Relaxed structures from a DFT study of interstitial H in amorphous Ga-Zn oxide (Ga:Zn = 1:1)

They can include metastable forms and reference structures, such as a clean host or a free molecule. Learned potentials proposed many of the starting structures, and made any amorphous part.

A periodic cell (Ga36HO90Zn36, charge +1), relaxed in HSE06:
163
Lattice="12.6926 0 0 0 12.6926 0 0 0 12.6926" pbc="T T T"
Zn 10.641 2.731 0.132
O 10.968 7.882 0.133
O 4.27 9.376 0.056
O 5.629 3.048 0.214
O 7.577 0.019 0.271
O 1.912 3.332 0.407
O 11.611 4.778 0.417
Ga 7.364 6.786 0.364
O 4.271 12.587 0.423
O 8.691 2.959 0.657
Zn 7.264 10.756 0.742
Ga 2.515 9.221 0.751
Ga 1.056 1.702 0.916
O 8.877 5.892 0.907
O 9.256 10.469 1.082
Ga 8.174 1.329 1.374
O 12.103 2.296 1.405
O 2.207 10.964 1.416
O 4.036 5.344 1.541
Ga 5.129 8.789 1.541
O 11.927 11.749 1.459
O 6.062 7.235 1.561
O 0.615 8.881 1.603
Ga 3.334 12.354 1.968
Ga 5.795 3.019 2.088
Ga 10.15 11.697 2.073
Zn 2.856 4.073 2.21
O 3.411 8.34 2.215
O 6.079 10.188 2.219
Ga 0.563 10.674 2.161
O 9.659 0.74 2.262
O 2.084 1.035 2.267
Zn 12.086 4.247 2.279
Zn 8.685 4.516 2.352
O 6.68 4.566 2.417
O 6.761 1.556 2.518
Ga 5.391 5.887 2.644
Ga 12.53 7.876 2.912
Zn 11.043 1.847 3.062
O 10.376 3.661 3.145
O 4.285 2.996 3.164
O 1.25 3.896 3.193
O 12.341 6.013 3.188
O 10.837 8.261 3.387
O 4.179 12.127 3.618
Zn 6.007 0.3 3.801
Zn 1.589 2.026 3.897
Ga 2.814 7.936 3.889
O 0.606 10.822 3.944
O 10.296 11.423 3.927
Zn 10.43 6.525 4.032
O 7.897 8.757 3.958
Ga 6.731 10.117 3.978
O 7.546 11.799 4.022
O 8.783 5.569 4.057
O 5.53 6.743 4.218
O 12.476 1.334 4.334
Ga 1.137 5.486 4.298
O 2.89 6.129 4.304
O 0.987 7.881 4.335
Zn 9.677 9.399 4.275
Zn 7.439 6.947 4.545
Zn 12.07 12.05 4.583
Ga 4.43 2.779 4.987
Zn 9.939 4.16 5.005
O 3.037 9.366 4.998
Ga 3.857 10.996 5.106
Ga 8.928 11.883 5.213
O 5.781 1.576 5.297
Zn 1.099 9.598 5.378
O 5.619 10.478 5.446
O 2.742 2.171 5.516
Zn 4.377 6.241 5.669
O 0.712 4.682 5.854
O 10.684 2.738 6.044
O 4.605 4.302 6.026
O 10.598 5.911 5.961
O 9.284 10.242 5.988
Ga 12.136 1.663 6.17
O 11.882 12.519 6.437
O 7.729 6.993 6.457
O 2.804 11.679 6.493
O 8.556 0.389 6.559
Ga 6.738 1.499 6.845
Zn 1.911 3.593 6.803
O 12.635 9.626 6.906
Zn 2.375 0.834 6.973
Zn 12.123 5.475 7.03
Ga 9.32 6.515 7.124
O 4.646 7.339 7.237
O 7.902 2.866 7.317
Zn 6.076 10.676 7.337
Zn 9.606 1.944 7.39
O 0.759 2.05 7.405
Ga 9.392 9.675 7.701
Ga 12.223 11.284 7.73
Ga 4.726 4.053 7.833
Zn 6.466 7.118 7.818
O 6.275 12.652 7.86
O 0.583 6.675 8.048
O 5.422 2.375 8.084
O 9.897 7.979 8.125
Ga 0.541 8.451 8.21
O 3.002 3.953 8.376
O 4.556 10.211 8.408
O 7.757 10.286 8.396
Ga 2.863 11.123 8.398
Zn 8.305 12.176 8.354
O 8.931 5.292 8.455
Ga 3.933 8.448 8.507
O 10.561 10.923 8.503
Ga 7.525 4.082 8.642
O 2.234 9.176 8.552
O 3.258 0.371 8.721
O 11.52 4.545 8.72
O 5.984 5.105 8.667
O 10.867 1.432 8.759
O 0.951 11.475 8.898
Ga 5.018 0.808 8.967
Zn 12.328 2.744 9.061
Zn 0.217 5.628 9.618
O 7.153 7.654 9.605
Ga 9.982 4.474 9.884
Zn 9.127 7.442 9.897
O 12.581 8.885 9.891
O 8.518 0.363 10.04
O 4.173 7.556 10.081
Ga 2.724 3.686 10.178
Zn 11.038 10.123 10.2
O 8.203 3.576 10.258
O 0.885 3.713 10.282
Zn 5.715 6.446 10.318
Zn 7.334 9.463 10.329
Ga 10.071 1.328 10.405
Ga 1.231 10.209 10.516
O 2.843 11.21 10.617
Zn 2.336 0.414 10.712
O 5.652 0.714 10.66
O 9.429 9.305 10.787
O 10.693 3.049 10.895
O 10.061 6.048 10.864
Zn 2.645 6.943 11.017
O 3.185 2.151 11.088
O 3.489 5.073 11.098
Ga 7.188 12.565 11.199
O 0.8 6.309 11.329
O 6.532 10.829 11.43
O 12.366 10.827 11.445
Zn 12.635 8.028 11.823
O 1.764 8.794 11.804
Zn 4.476 11.036 11.792
O 6.489 5.592 11.912
O 10.608 0.631 12.011
Zn 7.449 3.774 12.031
O 0.93 0.648 12.127
Zn 0.535 4.503 12.08
Zn 4.713 1.51 12.187
Ga 12.087 12.352 12.344
H 2.499 2.967 12.376
Zn 4.716 4.812 12.522
O 7.775 8.478 12.583
Ga 9.521 9.038 12.635
Ga 10.432 6.1 12.662

A periodic cell (Ga36HO90Zn36, charge +1), relaxed in r2SCAN:
163
Lattice="12.6926 0 0 0 12.6926 0 0 0 12.6926" pbc="T T T"
O 4.286 9.329 0.021
Zn 10.668 2.759 0.137
O 10.958 7.885 0.147
O 5.582 3.036 0.204
O 7.611 0.022 0.301
O 1.968 3.456 0.393
O 11.579 4.749 0.426
Ga 7.375 6.757 0.403
O 4.294 12.589 0.423
O 8.693 2.965 0.678
Ga 1.187 1.848 0.787
Ga 2.525 9.208 0.765
Zn 7.257 10.802 0.789
O 8.893 5.891 0.947
O 9.233 10.446 1.11
O 12.152 2.256 1.347
Ga 8.192 1.333 1.412
O 2.213 10.969 1.367
O 3.999 5.404 1.545
Ga 5.143 8.794 1.543
O 11.94 11.749 1.483
O 6.092 7.251 1.6
O 0.623 8.882 1.588
Ga 3.322 12.373 1.952
Ga 5.771 3.002 2.084
Zn 2.8 4.056 2.095
Ga 10.157 11.678 2.085
O 2.089 1.055 2.205
O 3.425 8.38 2.249
O 6.068 10.209 2.231
Ga 0.588 10.681 2.171
O 9.677 0.728 2.29
Zn 12.125 4.219 2.269
Zn 8.701 4.467 2.341
O 6.681 4.555 2.367
O 6.758 1.555 2.541
Ga 5.386 5.872 2.633
Ga 12.533 7.879 2.918
Zn 11.115 1.821 3.008
O 10.409 3.63 3.135
O 4.26 3.023 3.154
O 1.243 3.87 3.216
O 12.358 6.01 3.2
O 10.817 8.245 3.351
O 4.168 12.13 3.61
Zn 6.009 0.28 3.811
Zn 1.601 2.002 3.85
Ga 2.792 7.948 3.913
O 7.904 8.745 3.946
O 10.328 11.388 3.942
O 8.79 5.53 4.05
Zn 10.434 6.501 4.011
Ga 6.748 10.118 3.989
O 0.71 10.882 3.953
O 7.576 11.8 4.001
O 5.556 6.706 4.218
O 12.493 1.331 4.335
Ga 1.134 5.425 4.309
O 2.856 6.137 4.306
O 0.97 7.973 4.348
Zn 9.693 9.369 4.306
Zn 7.463 6.925 4.515
Zn 12.097 12.047 4.581
Ga 4.405 2.755 4.971
Zn 9.966 4.14 4.992
O 3.089 9.321 5.085
Ga 3.854 10.991 5.085
Ga 8.951 11.879 5.217
O 5.744 1.538 5.317
Zn 1.135 9.662 5.425
O 2.715 2.165 5.508
O 5.634 10.524 5.455
Zn 4.364 6.16 5.6
O 0.704 4.658 5.886
O 4.59 4.266 6.035
O 10.611 5.915 5.956
O 9.271 10.227 6.003
O 10.684 2.754 6.083
Ga 12.143 1.678 6.166
O 7.757 7.027 6.431
O 2.716 11.631 6.437
O 11.855 12.527 6.433
O 8.541 0.37 6.573
Zn 2.357 0.809 6.915
Ga 6.692 1.488 6.879
Zn 1.911 3.587 6.856
O 12.591 9.644 6.906
Zn 12.111 5.447 7.055
Ga 9.335 6.517 7.124
O 4.658 7.264 7.156
O 7.892 2.842 7.32
Zn 6.096 10.744 7.344
Zn 9.602 1.917 7.408
O 0.764 2.036 7.424
Ga 9.392 9.689 7.729
Ga 12.202 11.309 7.742
Zn 6.484 7.133 7.773
Ga 4.674 4.065 7.854
O 6.236 12.683 7.937
O 5.405 2.412 8.126
O 0.545 6.662 8.099
O 9.905 7.983 8.145
Ga 0.479 8.444 8.204
Ga 3.887 8.481 8.232
O 2.956 4.095 8.431
O 2.21 9.163 8.432
O 4.554 10.183 8.354
O 7.747 10.296 8.426
Ga 2.842 11.111 8.354
Zn 8.273 12.199 8.376
O 8.898 5.297 8.451
O 10.555 10.939 8.542
O 3.251 0.303 8.628
Ga 7.495 4.067 8.627
O 11.49 4.523 8.733
O 5.964 5.138 8.66
O 10.884 1.396 8.762
O 0.941 11.484 8.917
Ga 4.937 0.898 9.07
Zn 12.324 2.726 9.081
H 3.828 6.459 9.358
O 7.131 7.684 9.579
Zn 0.175 5.586 9.667
O 4.049 7.301 9.798
Ga 9.94 4.466 9.892
Zn 9.146 7.471 9.914
O 12.599 8.914 9.912
O 8.532 0.352 10.064
O 8.137 3.611 10.273
O 0.855 3.689 10.317
Ga 2.689 3.654 10.267
Zn 5.916 6.372 10.328
Zn 11.056 10.184 10.255
Ga 10.101 1.287 10.42
Zn 7.357 9.482 10.361
Ga 1.234 10.228 10.535
Zn 2.3 0.399 10.588
O 2.865 11.175 10.599
O 5.663 0.67 10.712
O 3.406 2.032 10.68
O 9.445 9.332 10.791
O 10.64 3.033 10.897
O 10.026 6.048 10.872
O 3.468 5.134 11.082
Zn 2.555 6.926 11.182
Ga 7.205 12.558 11.23
O 0.704 6.295 11.38
O 6.543 10.816 11.483
O 12.41 10.827 11.515
Zn 12.61 8.054 11.847
O 1.81 8.722 11.796
Zn 4.486 11.053 11.816
O 10.637 0.596 12.026
O 6.457 5.564 11.967
O 0.998 0.683 12.054
Zn 7.409 3.724 12.057
Zn 4.619 1.529 12.16
Zn 0.6 4.492 12.186
Ga 12.161 12.398 12.391
Zn 4.636 4.78 12.545
O 7.773 8.421 12.512
Ga 9.502 9.031 12.646
Ga 10.434 6.093 12.671

A periodic cell (Ga36HO90Zn36, charge +1), relaxed in HSE06:
163
Lattice="12.6926 0 0 0 12.6926 0 0 0 12.6926" pbc="T T T"
O 4.281 9.335 0.031
Zn 10.665 2.759 0.132
O 10.956 7.881 0.14
O 5.581 3.037 0.211
O 7.61 0.02 0.302
O 1.954 3.454 0.403
O 11.581 4.757 0.424
Ga 7.374 6.76 0.403
O 4.277 12.595 0.419
O 8.691 2.956 0.673
Ga 1.18 1.848 0.794
Ga 2.524 9.216 0.772
Zn 7.264 10.795 0.785
O 8.89 5.891 0.937
O 9.242 10.444 1.108
O 12.149 2.26 1.346
Ga 8.19 1.331 1.409
O 2.212 10.966 1.389
Ga 5.137 8.789 1.544
O 11.936 11.741 1.473
O 4.006 5.394 1.551
O 6.085 7.249 1.592
O 0.619 8.886 1.599
Ga 3.318 12.378 1.952
Ga 5.777 3.006 2.085
Zn 2.804 4.046 2.095
Ga 10.158 11.682 2.077
O 2.092 1.062 2.207
O 3.421 8.373 2.241
O 6.074 10.192 2.229
Ga 0.581 10.681 2.172
O 9.676 0.727 2.279
Zn 12.126 4.229 2.267
Zn 8.704 4.482 2.346
O 6.684 4.555 2.367
O 6.759 1.559 2.534
Ga 5.392 5.869 2.627
Ga 12.531 7.881 2.923
Zn 11.108 1.83 3.003
O 10.414 3.64 3.137
O 4.272 3.026 3.159
O 1.247 3.876 3.221
O 12.372 6.016 3.205
O 10.824 8.242 3.374
O 4.171 12.127 3.603
Zn 6.01 0.293 3.813
Zn 1.591 2.004 3.854
Ga 2.786 7.953 3.903
O 0.677 10.88 3.95
O 10.307 11.4 3.935
Zn 10.452 6.497 4.028
O 7.894 8.751 3.965
Ga 6.738 10.118 3.989
O 7.56 11.797 4.016
O 8.801 5.535 4.053
O 5.561 6.687 4.214
O 12.484 1.329 4.338
Ga 1.143 5.427 4.309
O 2.853 6.152 4.311
O 0.973 7.978 4.34
Zn 9.682 9.38 4.29
Zn 7.462 6.923 4.522
Zn 12.075 12.051 4.581
Ga 4.404 2.761 4.972
Zn 9.963 4.133 4.993
O 3.085 9.333 5.055
Ga 3.855 10.994 5.079
Ga 8.936 11.875 5.22
O 5.747 1.553 5.317
Zn 1.131 9.661 5.409
O 2.721 2.161 5.509
O 5.626 10.517 5.452
Zn 4.367 6.161 5.598
O 0.725 4.682 5.894
O 4.579 4.265 6.042
O 10.609 5.905 5.967
O 9.285 10.233 6.001
O 10.684 2.736 6.071
Ga 12.143 1.669 6.169
O 7.757 7.005 6.436
O 2.735 11.633 6.439
O 11.878 12.521 6.439
O 8.534 0.366 6.572
Zn 2.363 0.806 6.92
Ga 6.681 1.495 6.881
Zn 1.916 3.585 6.853
O 12.608 9.636 6.908
Zn 12.121 5.458 7.056
Ga 9.335 6.512 7.127
O 4.661 7.27 7.161
O 7.88 2.836 7.333
Zn 6.083 10.748 7.344
Zn 9.595 1.913 7.391
O 0.762 2.04 7.415
Ga 9.395 9.694 7.722
Ga 12.213 11.294 7.737
Zn 6.487 7.128 7.773
Ga 4.677 4.059 7.856
O 6.231 12.687 7.931
O 5.391 2.403 8.119
O 0.543 6.671 8.107
O 9.887 7.985 8.138
Ga 0.494 8.448 8.209
Ga 3.891 8.476 8.241
O 2.965 4.092 8.434
O 2.221 9.159 8.424
O 4.552 10.176 8.361
O 7.752 10.3 8.415
Ga 2.844 11.106 8.351
Zn 8.253 12.205 8.378
O 8.903 5.291 8.45
O 10.572 10.921 8.535
O 3.257 0.292 8.632
Ga 7.502 4.069 8.631
O 11.489 4.529 8.737
O 5.967 5.125 8.663
O 10.871 1.409 8.761
O 0.949 11.467 8.909
Ga 4.936 0.893 9.069
Zn 12.315 2.733 9.074
H 3.819 6.456 9.361
O 7.126 7.685 9.581
Zn 0.181 5.585 9.664
O 4.043 7.293 9.797
Ga 9.941 4.469 9.895
Zn 9.146 7.472 9.912
O 12.614 8.917 9.914
O 8.529 0.35 10.069
Zn 11.06 10.176 10.248
O 8.139 3.62 10.274
O 0.861 3.691 10.312
Ga 2.692 3.653 10.264
Zn 5.918 6.369 10.324
Ga 10.095 1.29 10.415
Zn 7.367 9.489 10.353
Ga 1.232 10.232 10.539
Zn 2.303 0.395 10.604
O 2.858 11.171 10.604
O 5.671 0.676 10.706
O 3.399 2.031 10.682
O 9.45 9.327 10.796
O 10.632 3.033 10.893
O 10.021 6.047 10.874
O 3.468 5.128 11.084
Zn 2.557 6.925 11.19
Ga 7.204 12.559 11.235
O 0.71 6.296 11.377
O 6.547 10.82 11.477
O 12.41 10.835 11.503
Zn 12.616 8.048 11.845
O 1.811 8.725 11.81
Zn 4.482 11.052 11.822
O 10.645 0.597 12.009
O 6.456 5.572 11.968
O 0.994 0.681 12.068
Zn 7.412 3.73 12.059
Zn 4.625 1.532 12.153
Zn 0.601 4.493 12.18
Ga 12.159 12.397 12.386
Zn 4.64 4.781 12.546
O 7.783 8.419 12.52
Ga 9.506 9.028 12.647
Ga 10.432 6.093 12.667

A periodic cell (Ga36HO90Zn36, charge +1), relaxed in r2SCAN:
163
Lattice="12.6926 0 0 0 12.6926 0 0 0 12.6926" pbc="T T T"
O 7.806 8.482 0.007
Zn 10.657 2.742 0.137
O 11.038 7.846 0.126
O 4.19 9.493 0.076
O 5.639 3.005 0.2
O 2.022 3.374 0.344
Ga 7.354 6.757 0.322
O 7.594 12.628 0.34
O 11.656 4.768 0.397
O 4.247 0.029 0.513
O 8.703 2.943 0.66
Ga 1.193 1.795 0.771
Zn 7.33 10.615 0.782
O 8.887 5.879 0.894
Ga 2.375 9.276 0.92
O 9.315 10.428 1.116
O 12.165 2.248 1.321
Ga 8.187 1.301 1.386
O 3.99 5.313 1.54
O 5.969 7.207 1.451
O 2.188 11.042 1.482
O 11.92 11.827 1.512
Ga 5.081 8.773 1.551
O 0.575 8.986 1.706
Ga 3.31 12.432 2.041
Ga 5.787 2.978 2.077
Zn 2.808 3.959 2.082
Ga 10.139 11.687 2.127
O 2.028 1.061 2.249
Zn 12.137 4.243 2.25
O 3.372 8.361 2.248
O 6.037 10.164 2.222
O 9.664 0.736 2.311
Zn 8.69 4.47 2.314
Ga 0.548 10.797 2.268
O 6.678 4.545 2.363
O 6.796 1.556 2.561
Ga 5.377 5.855 2.589
Zn 11.11 1.838 2.989
Ga 12.524 7.913 3
O 4.266 2.935 3.136
O 10.425 3.659 3.105
O 1.236 3.861 3.19
O 12.377 6.033 3.205
O 10.786 8.23 3.357
O 4.19 12.153 3.65
Zn 6.052 0.272 3.817
Zn 1.542 2.007 3.882
O 7.871 8.704 3.935
O 8.767 5.512 4.037
Zn 10.413 6.478 3.992
Ga 2.781 7.933 3.951
Ga 6.726 10.086 3.98
O 0.694 10.949 4.043
O 10.309 11.369 3.973
O 7.585 11.755 3.966
O 5.528 6.734 4.152
Ga 1.133 5.401 4.299
O 2.844 6.123 4.317
Zn 9.652 9.338 4.311
O 12.44 1.342 4.361
O 0.968 8.007 4.418
Zn 7.429 6.895 4.547
Zn 12.032 12.061 4.652
Ga 4.405 2.691 4.958
Zn 9.938 4.126 4.973
O 3.117 9.327 5.069
Ga 3.873 10.994 5.099
Ga 8.911 11.843 5.235
O 5.731 1.474 5.348
O 2.701 2.126 5.503
Zn 1.176 9.713 5.484
O 5.649 10.534 5.455
Zn 4.403 6.112 5.571
O 0.662 4.606 5.853
O 10.594 5.905 5.934
O 4.65 4.214 5.984
O 9.215 10.179 6.003
O 10.624 2.753 6.091
Ga 12.094 1.698 6.188
O 2.652 11.602 6.401
O 7.713 6.962 6.462
O 11.787 12.553 6.487
O 8.504 0.314 6.599
Zn 1.89 3.549 6.809
Zn 2.323 0.778 6.922
Ga 6.626 1.447 6.944
O 12.569 9.676 6.931
Zn 12.094 5.443 7.024
Ga 9.319 6.491 7.113
O 4.689 7.158 7.147
Zn 9.554 1.871 7.4
O 0.74 2.007 7.43
O 7.844 2.784 7.367
Zn 6.087 10.716 7.359
Ga 9.338 9.636 7.726
Ga 4.7 4.04 7.812
Ga 12.137 11.314 7.773
Zn 6.487 7.036 7.886
O 6.204 12.64 8.004
O 5.322 2.337 8.149
O 0.527 6.675 8.05
O 9.887 7.947 8.144
Ga 3.906 8.361 8.223
Ga 0.475 8.452 8.205
O 2.96 4.014 8.328
O 2.214 9.12 8.321
O 4.514 10.132 8.258
Ga 2.82 11.009 8.276
O 8.966 5.239 8.445
Zn 8.255 12.153 8.408
O 7.715 10.248 8.45
O 10.48 10.922 8.537
O 3.193 0.189 8.633
O 6.007 5.058 8.631
Ga 7.549 4.038 8.674
O 11.591 4.498 8.714
O 10.832 1.401 8.781
O 0.9 11.485 8.952
Ga 4.861 0.843 9.131
Zn 12.337 2.687 9.097
Zn 0.419 5.497 9.538
O 7.125 7.55 9.67
Ga 10.05 4.46 9.867
Zn 9.085 7.37 9.904
O 4.236 7.686 9.914
O 12.583 8.93 9.92
O 8.484 0.355 10.086
Ga 2.836 3.61 10.17
Zn 10.943 10.134 10.234
O 8.265 3.514 10.279
O 0.981 3.683 10.282
Zn 5.459 6.214 10.301
Zn 7.288 9.362 10.346
Ga 10.023 1.363 10.428
Zn 2.243 0.333 10.515
O 3.436 1.917 10.587
Ga 1.061 10.358 10.578
O 2.87 11.005 10.615
O 5.543 0.411 10.786
O 10.12 6.036 10.848
O 9.402 9.231 10.816
O 10.783 3.052 10.89
O 3.856 4.946 10.857
Zn 3.501 8.932 11.026
H 1.821 6.421 11.314
Ga 7.214 12.478 11.266
O 0.866 6.248 11.359
O 6.567 10.723 11.507
O 12.219 10.908 11.486
Zn 12.649 8.007 11.761
O 6.497 5.547 11.898
O 1.692 8.932 11.901
Zn 4.609 11.312 11.919
O 0.973 0.629 12.024
Zn 7.45 3.775 12.038
O 10.545 0.68 12.059
Zn 4.601 1.593 12.14
Zn 0.609 4.35 12.135
Ga 12.059 12.459 12.409
Zn 4.657 4.763 12.543
Ga 10.452 6.07 12.657
Ga 9.572 8.992 12.668

A periodic cell (Ga36HO90Zn36, charge +1), relaxed in HSE06:
163
Lattice="12.6926 0 0 0 12.6926 0 0 0 12.6926" pbc="T T T"
O 7.814 8.476 0.011
Zn 10.653 2.733 0.129
O 11.033 7.84 0.117
O 4.191 9.49 0.08
O 5.635 3.006 0.209
Ga 7.352 6.758 0.325
O 7.599 12.629 0.338
O 2.011 3.37 0.358
O 11.655 4.773 0.393
O 4.235 0.026 0.511
O 8.699 2.936 0.656
Ga 1.186 1.795 0.782
Zn 7.337 10.612 0.779
O 8.885 5.881 0.887
Ga 2.379 9.279 0.924
O 9.322 10.423 1.116
O 12.161 2.251 1.321
Ga 8.184 1.302 1.384
O 3.995 5.312 1.545
O 5.971 7.208 1.453
Ga 5.08 8.768 1.55
O 2.189 11.035 1.505
O 11.919 11.813 1.498
O 0.577 8.98 1.705
Ga 3.306 12.434 2.041
Ga 5.791 2.983 2.081
Zn 2.811 3.958 2.085
Ga 10.141 11.691 2.114
Zn 12.136 4.248 2.247
O 3.373 8.358 2.241
O 6.043 10.149 2.221
O 9.664 0.735 2.295
O 2.032 1.065 2.252
Zn 8.691 4.486 2.321
Ga 0.541 10.787 2.262
O 6.678 4.545 2.368
O 6.794 1.558 2.553
Ga 5.381 5.854 2.586
Zn 11.102 1.844 2.987
Ga 12.523 7.909 2.994
O 4.275 2.943 3.142
O 10.427 3.664 3.108
O 1.238 3.869 3.196
O 12.383 6.035 3.204
O 10.798 8.231 3.379
O 4.19 12.149 3.643
Zn 6.049 0.285 3.821
Zn 1.533 2.011 3.885
Ga 2.781 7.934 3.94
O 8.778 5.521 4.04
Zn 10.431 6.479 4.011
O 7.864 8.714 3.955
Ga 6.715 10.087 3.981
O 0.65 10.928 4.034
O 10.287 11.384 3.962
O 7.566 11.754 3.986
O 5.532 6.719 4.15
Ga 1.139 5.41 4.297
O 2.846 6.134 4.318
Zn 9.644 9.354 4.292
O 12.434 1.336 4.363
O 0.972 7.993 4.401
Zn 7.43 6.897 4.551
Zn 12.013 12.062 4.646
Ga 4.402 2.701 4.96
Zn 9.937 4.123 4.974
O 3.102 9.338 5.041
Ga 3.868 10.994 5.091
Ga 8.899 11.841 5.238
O 5.73 1.493 5.348
O 2.705 2.127 5.504
Zn 1.161 9.693 5.459
O 5.635 10.522 5.45
Zn 4.406 6.116 5.574
O 0.682 4.637 5.859
O 10.592 5.896 5.947
O 4.638 4.215 5.992
O 9.235 10.19 6.002
O 10.627 2.735 6.077
Ga 12.092 1.682 6.191
O 2.671 11.609 6.402
O 7.712 6.943 6.465
O 11.812 12.54 6.49
O 8.499 0.313 6.597
Zn 1.891 3.549 6.803
Zn 2.329 0.78 6.93
Ga 6.614 1.458 6.944
O 12.589 9.657 6.934
Zn 12.104 5.457 7.028
Ga 9.316 6.488 7.115
O 4.687 7.169 7.152
Zn 9.545 1.875 7.382
O 0.736 2.012 7.421
O 7.832 2.785 7.373
Zn 6.074 10.721 7.355
Ga 9.344 9.645 7.72
Ga 4.697 4.035 7.815
Ga 12.152 11.293 7.764
Zn 6.488 7.032 7.884
O 6.198 12.648 7.995
O 5.315 2.335 8.149
O 0.533 6.679 8.064
O 9.869 7.951 8.136
Ga 3.913 8.363 8.237
Ga 0.494 8.452 8.215
O 2.963 4.004 8.332
O 2.226 9.119 8.338
O 4.511 10.132 8.262
Ga 2.822 11.01 8.267
O 8.966 5.234 8.441
O 7.721 10.257 8.436
Zn 8.229 12.165 8.408
O 10.505 10.901 8.531
O 3.2 0.184 8.64
O 6.001 5.05 8.633
Ga 7.547 4.044 8.672
O 11.587 4.509 8.723
O 10.822 1.414 8.773
O 0.912 11.467 8.939
Ga 4.86 0.844 9.132
Zn 12.327 2.698 9.088
Zn 0.419 5.495 9.544
O 7.125 7.556 9.666
Ga 10.041 4.461 9.869
Zn 9.083 7.373 9.9
O 4.24 7.689 9.922
O 12.597 8.927 9.925
O 8.484 0.353 10.09
Ga 2.835 3.607 10.169
Zn 10.953 10.124 10.23
O 8.254 3.529 10.275
O 0.984 3.683 10.283
Zn 5.453 6.208 10.302
Zn 7.3 9.373 10.334
Ga 10.026 1.357 10.418
Zn 2.264 0.328 10.538
O 3.439 1.92 10.59
Ga 1.067 10.358 10.57
O 2.867 11.009 10.631
O 5.555 0.421 10.781
O 9.407 9.231 10.821
O 10.764 3.049 10.883
O 3.843 4.944 10.866
O 10.101 6.03 10.852
Zn 3.492 8.921 11.037
H 1.824 6.409 11.315
Ga 7.215 12.482 11.269
O 0.871 6.248 11.362
O 6.57 10.729 11.504
O 12.231 10.914 11.47
Zn 12.66 8.006 11.767
O 6.492 5.554 11.905
O 1.696 8.938 11.911
Zn 4.61 11.306 11.927
O 0.975 0.628 12.04
O 10.562 0.677 12.039
Zn 7.449 3.778 12.038
Zn 4.611 1.589 12.14
Zn 0.614 4.353 12.137
Ga 12.067 12.455 12.401
Zn 4.659 4.762 12.546
Ga 10.448 6.067 12.653
Ga 9.572 8.988 12.668
